Relaxed crystal structures

Ba2O (R-3m), relaxed in r2SCAN+rVV10:
{"group": "R-3m", "cell": {"a": 3.987, "c": 21.208}, "sites": [["Ba", "6c", 0, 0, 0.2624], ["O", "3a", 0, 0, 0]]}

Ba4O3 (R-3m), relaxed in optB88-vdW:
{"group": "R-3m", "cell": {"a": 3.94, "c": 40.449}, "sites": [["Ba", "6c", 0, 0, 0.1151], ["Ba", "6c", 0, 0, 0.3716], ["O", "3a", 0, 0, 0], ["O", "6c", 0, 0, 0.2515]]}
